Relaxed structures from a DFT study of these cases:
- MoOF4 adsorbed on a full inhibitor layer of butanethiol (bound by BuSH → C4H9* + S* + ½ H2; 2.7 per nm²) on bare W(110)
- the reaction MoOF4 → MoF4* + O* at a full inhibitor layer of butanethiol (bound by BuSH → C4H9* + S* + ½ H2; 2.7 per nm²) on bare W(110)
- MoOF4 adsorbed on a full inhibitor layer of butanethiol (bound by BuSH → C4H9* + S* + ½ H2; 2.7 per nm²), less one molecule per cell, on bare W(110)
- the reaction MoOF4 → MoF4* + O* at a full inhibitor layer of butanethiol (bound by BuSH → C4H9* + S* + ½ H2; 2.7 per nm²), less one molecule per cell, on bare W(110)

They can include metastable forms and reference structures, such as a clean host or a free molecule. Learned potentials proposed many of the starting structures, and made any amorphous part.

A slab (C12F4H27MoOS3W84), relaxed in r2SCAN+rVV10 with the first 42 atoms held:
132
Lattice="12.9382 0 0 -5.9863 11.47 0 0 0 25" pbc="T T F"
W 3.862 0.273 6
W 11.586 0.819 6
W 6.373 1.365 6
W 1.159 1.912 6
W 8.883 2.458 6
W 3.669 3.004 6
W -1.545 3.55 6
W 6.179 4.096 6
W 0.965 4.643 6
W 8.69 5.189 6
W 3.476 5.735 6
W -1.738 6.281 6
W 5.986 6.827 6
W 0.772 7.374 6
W 8.497 7.92 6
W 3.283 8.466 6
W -1.931 9.012 6
W 5.793 9.558 6
W 0.579 10.104 6
W -4.635 10.651 6
W 3.09 11.197 6
W 0 0 8.235
W 7.724 0.546 8.235
W 2.51 1.092 8.235
W 10.235 1.639 8.235
W 5.021 2.185 8.235
W -0.193 2.731 8.235
W 7.531 3.277 8.235
W 2.317 3.823 8.235
W 10.042 4.37 8.235
W 4.828 4.916 8.235
W -0.386 5.462 8.235
W 7.338 6.008 8.235
W 2.124 6.554 8.235
W -3.09 7.101 8.235
W 4.635 7.647 8.235
W -0.579 8.193 8.235
W 7.145 8.739 8.235
W 1.931 9.285 8.235
W -3.283 9.832 8.235
W 4.441 10.378 8.235
W -0.772 10.924 8.235
W 3.877 0.241 10.437
W 3.653 3.016 10.45
W -1.55 3.548 10.418
W 5.969 6.83 10.436
W 11.587 0.824 10.475
W 6.373 1.36 10.483
W 1.157 1.899 10.456
W 8.87 2.45 10.489
W 6.172 4.105 10.503
W 0.97 4.641 10.472
W 8.682 5.196 10.483
W 3.477 5.743 10.475
W -1.744 6.284 10.505
W 0.78 7.376 10.487
W 8.5 7.928 10.485
W 3.283 8.465 10.469
W -1.93 9.009 10.506
W 5.807 9.566 10.467
W 0.595 10.127 10.469
W -4.634 10.659 10.488
W 3.101 11.202 10.477
W 2.579 1.093 12.59
W 4.969 2.12 12.579
W -0.266 2.792 12.605
W 2.319 3.817 12.607
W 10.034 4.297 12.603
W 7.3 6.096 12.622
W 4.646 7.657 12.646
W -0.532 8.246 12.642
W 7.13 8.727 12.621
W 1.94 9.219 12.626
W 4.474 10.439 12.616
W 0.056 0.029 12.718
W 10.245 1.641 12.716
W 4.863 4.863 12.701
W -0.414 5.461 12.664
W 2.161 6.519 12.715
W -3.3 9.838 12.725
W 7.763 0.545 12.75
W 7.52 3.286 12.782
W -3.118 7.05 12.767
W -0.748 10.94 12.799
O 5.729 3.422 13.963
S 1.21 2.001 14.32
C 9.556 0.278 14.379
S 8.671 5.193 14.366
S -1.29 6.893 14.432
C 2.921 7.835 14.382
C -4.991 9.955 14.375
H 10.645 2.221 14.634
H 1.817 5.866 14.563
H -2.723 9.922 14.623
H 8.485 0.083 14.687
H 4.006 7.958 14.683
H 2.451 8.827 14.667
H 7.342 9.076 14.741
H -5.641 10.832 14.682
H 4.077 10.763 14.651
F -0.775 11.087 14.785
Mo 6.303 1.583 14.936
C 10.117 1.392 15.248
C 2.302 6.722 15.206
C -3.714 10.049 15.206
H 4.172 5.735 15.539
H -3.595 11.066 15.592
F 4.565 1.839 15.689
H 9.296 1.941 15.709
H 1.418 7.088 15.736
H 11.97 0.45 15.792
F 7.404 2.854 15.821
H 2.423 4.005 15.941
H -3.691 8.016 15.902
C 3.274 5.985 16.118
F 7.114 0.394 16.178
C 11.147 0.978 16.286
C -3.604 9.021 16.328
H -0.799 2.901 16.385
H -1.441 9.044 16.45
C 2.68 4.725 16.723
H 3.589 6.682 16.903
H 10.668 0.262 16.963
H -4.464 9.162 16.992
C 11.674 2.178 17.059
C -2.304 9.171 17.105
H 1.773 4.945 17.292
H 3.393 4.233 17.384
H 10.862 2.684 17.585
H -2.228 10.165 17.552
H -0.516 1.878 17.794
H -2.24 8.429 17.901

A slab (C12F4H27MoOS3W84), relaxed in r2SCAN+rVV10 with the first 42 atoms held:
132
Lattice="12.9382 0 0 -5.9863 11.47 0 0 0 25" pbc="T T F"
W 3.862 0.273 6
W 11.586 0.819 6
W 6.373 1.365 6
W 1.159 1.912 6
W 8.883 2.458 6
W 3.669 3.004 6
W -1.545 3.55 6
W 6.179 4.096 6
W 0.965 4.643 6
W 8.69 5.189 6
W 3.476 5.735 6
W -1.738 6.281 6
W 5.986 6.827 6
W 0.772 7.374 6
W 8.497 7.92 6
W 3.283 8.466 6
W -1.931 9.012 6
W 5.793 9.558 6
W 0.579 10.104 6
W -4.635 10.651 6
W 3.09 11.197 6
W 0 0 8.235
W 7.724 0.546 8.235
W 2.51 1.092 8.235
W 10.235 1.639 8.235
W 5.021 2.185 8.235
W -0.193 2.731 8.235
W 7.531 3.277 8.235
W 2.317 3.823 8.235
W 10.042 4.37 8.235
W 4.828 4.916 8.235
W -0.386 5.462 8.235
W 7.338 6.008 8.235
W 2.124 6.554 8.235
W -3.09 7.101 8.235
W 4.635 7.647 8.235
W -0.579 8.193 8.235
W 7.145 8.739 8.235
W 1.931 9.285 8.235
W -3.283 9.832 8.235
W 4.441 10.378 8.235
W -0.772 10.924 8.235
W -1.546 3.548 10.411
W 5.963 6.833 10.431
W 3.889 0.258 10.453
W 11.592 0.827 10.47
W 6.377 1.367 10.532
W 1.167 1.902 10.459
W 8.869 2.445 10.494
W 3.68 3.005 10.488
W 6.175 4.091 10.52
W 0.974 4.638 10.469
W 8.68 5.192 10.483
W 3.463 5.747 10.459
W -1.747 6.28 10.5
W 0.777 7.373 10.481
W 8.492 7.925 10.474
W 3.277 8.471 10.471
W -1.943 8.997 10.49
W 5.805 9.567 10.459
W 0.595 10.129 10.471
W -4.633 10.659 10.483
W 3.106 11.204 10.467
W 2.568 1.089 12.586
W -0.267 2.792 12.6
W 2.326 3.829 12.621
W 10.054 4.304 12.6
W 7.318 6.131 12.61
W 4.635 7.679 12.645
W -0.547 8.208 12.631
W 7.11 8.728 12.619
W 1.937 9.222 12.621
W 4.483 10.437 12.611
W 0.057 0.037 12.702
W 10.247 1.647 12.693
W 4.805 4.928 12.678
W -0.414 5.46 12.66
W 2.15 6.533 12.723
W -3.336 9.83 12.7
W -0.796 10.873 12.676
W 7.723 0.516 12.809
W 4.995 2.155 12.771
W 7.543 3.32 12.778
W -3.118 7.059 12.753
O 5.809 3.695 13.85
S 1.245 2.064 14.317
C 9.692 0.278 14.395
S 8.59 5.062 14.365
S -1.324 6.882 14.439
C 2.902 7.855 14.386
C -5.052 9.956 14.373
H 10.668 2.288 14.59
H 1.795 5.888 14.573
H 4.3 10.804 14.649
H 3.992 7.962 14.682
H 2.449 8.851 14.672
H 7.246 9.097 14.728
H -2.817 9.792 14.663
H 7.259 10.847 14.683
F -0.902 10.639 14.816
H 2.698 11.466 14.75
F 4.647 1.746 14.863
Mo 6.351 0.706 14.966
C 10.186 1.451 15.224
C 2.27 6.752 15.213
C -3.787 9.992 15.228
H 4.117 5.733 15.588
H -3.633 11.001 15.621
H 9.325 1.957 15.666
H 1.381 7.129 15.725
H 12.089 0.643 15.801
F 7.131 2.194 15.839
H -3.885 7.959 15.912
H 2.32 4.061 16.048
F 1.367 10.973 16.055
C 3.222 6.025 16.152
C 11.237 1.138 16.278
H -0.82 3.117 16.288
C -3.779 8.957 16.352
H -1.629 8.857 16.603
C 2.592 4.805 16.802
H 3.55 6.739 16.915
H 10.804 0.422 16.984
C -1.238 2.397 16.997
H -4.668 9.129 16.969
C -2.521 9.036 17.204
H 1.686 5.073 17.351
H 10.867 2.881 17.511
H 3.284 4.33 17.497
H -0.467 2.171 17.735
H -2.421 10.023 17.662
H -2.548 8.294 18.002

A slab (C12F4H27MoOS3W84, net moment 0.8 μB), relaxed in r2SCAN+rVV10 with the first 42 atoms held:
132
Lattice="12.9382 0 0 -5.9863 11.47 0 0 0 25" pbc="T T F"
W 3.862 0.273 6
W 11.586 0.819 6
W 6.373 1.365 6
W 1.159 1.912 6
W 8.883 2.458 6
W 3.669 3.004 6
W -1.545 3.55 6
W 6.179 4.096 6
W 0.965 4.643 6
W 8.69 5.189 6
W 3.476 5.735 6
W -1.738 6.281 6
W 5.986 6.827 6
W 0.772 7.374 6
W 8.497 7.92 6
W 3.283 8.466 6
W -1.931 9.012 6
W 5.793 9.558 6
W 0.579 10.104 6
W -4.635 10.651 6
W 3.09 11.197 6
W 0 0 8.235
W 7.724 0.546 8.235
W 2.51 1.092 8.235
W 10.235 1.639 8.235
W 5.021 2.185 8.235
W -0.193 2.731 8.235
W 7.531 3.277 8.235
W 2.317 3.823 8.235
W 10.042 4.37 8.235
W 4.828 4.916 8.235
W -0.386 5.462 8.235
W 7.338 6.008 8.235
W 2.124 6.554 8.235
W -3.09 7.101 8.235
W 4.635 7.647 8.235
W -0.579 8.193 8.235
W 7.145 8.739 8.235
W 1.931 9.285 8.235
W -3.283 9.832 8.235
W 4.441 10.378 8.235
W -0.772 10.924 8.235
W -1.546 3.548 10.41
W 5.963 6.832 10.431
W 3.887 0.258 10.453
W 11.594 0.827 10.469
W 6.376 1.367 10.527
W 1.166 1.901 10.46
W 8.869 2.444 10.494
W 3.678 3.005 10.487
W 6.175 4.091 10.519
W 0.974 4.638 10.47
W 8.68 5.192 10.485
W 3.463 5.748 10.459
W -1.747 6.28 10.501
W 0.776 7.373 10.481
W 8.493 7.925 10.474
W 3.277 8.47 10.47
W -1.944 8.997 10.49
W 5.806 9.566 10.458
W 0.593 10.129 10.471
W -4.633 10.659 10.484
W 3.107 11.204 10.466
W 2.569 1.089 12.588
W -0.267 2.792 12.601
W 2.326 3.828 12.62
W 10.053 4.302 12.601
W 7.318 6.13 12.611
W 4.635 7.68 12.643
W -0.549 8.21 12.634
W 7.112 8.728 12.619
W 1.933 9.217 12.621
W 4.483 10.436 12.606
W 0.056 0.035 12.703
W 10.252 1.648 12.691
W 4.805 4.93 12.676
W -0.414 5.459 12.659
W 2.151 6.532 12.724
W -3.335 9.828 12.704
W -0.796 10.868 12.677
W 7.727 0.519 12.807
W 4.991 2.157 12.769
W 7.54 3.31 12.784
W -3.118 7.059 12.754
O 5.806 3.7 13.847
S 1.238 2.063 14.319
C 9.669 0.277 14.374
S 8.59 5.06 14.365
S -1.321 6.879 14.439
C 2.906 7.86 14.384
C -5.051 9.958 14.376
H 10.655 2.279 14.594
H 1.814 5.883 14.573
H 4.256 10.794 14.642
H 8.647 0.005 14.721
H 3.996 7.972 14.676
H 2.449 8.855 14.673
H 7.252 9.098 14.736
H -2.808 9.821 14.658
H 7.258 10.847 14.685
F 4.632 1.761 14.846
F -0.873 10.636 14.81
Mo 6.365 0.733 14.968
C 10.16 1.441 15.218
C 2.288 6.751 15.212
C -3.782 10.001 15.226
H 4.159 5.774 15.567
H -3.637 11.01 15.622
H 9.295 1.947 15.655
H 1.399 7.118 15.732
H 12.052 0.615 15.81
F 7.106 2.234 15.883
H -3.857 7.965 15.902
H 2.403 4.05 15.99
C 3.258 6.03 16.138
F 1.388 11.035 16.112
C 11.195 1.108 16.281
H -0.846 3.079 16.337
C -3.757 8.962 16.345
H -1.604 8.883 16.584
C 2.664 4.779 16.762
H 3.567 6.741 16.913
H 10.746 0.385 16.97
C 11.652 2.353 17.027
H -4.644 9.124 16.968
C -2.495 9.05 17.19
H 1.759 5.008 17.329
H 3.378 4.302 17.433
H 10.81 2.836 17.527
H -2.402 10.036 17.652
H -0.536 2.111 17.78
H -2.51 8.305 17.986
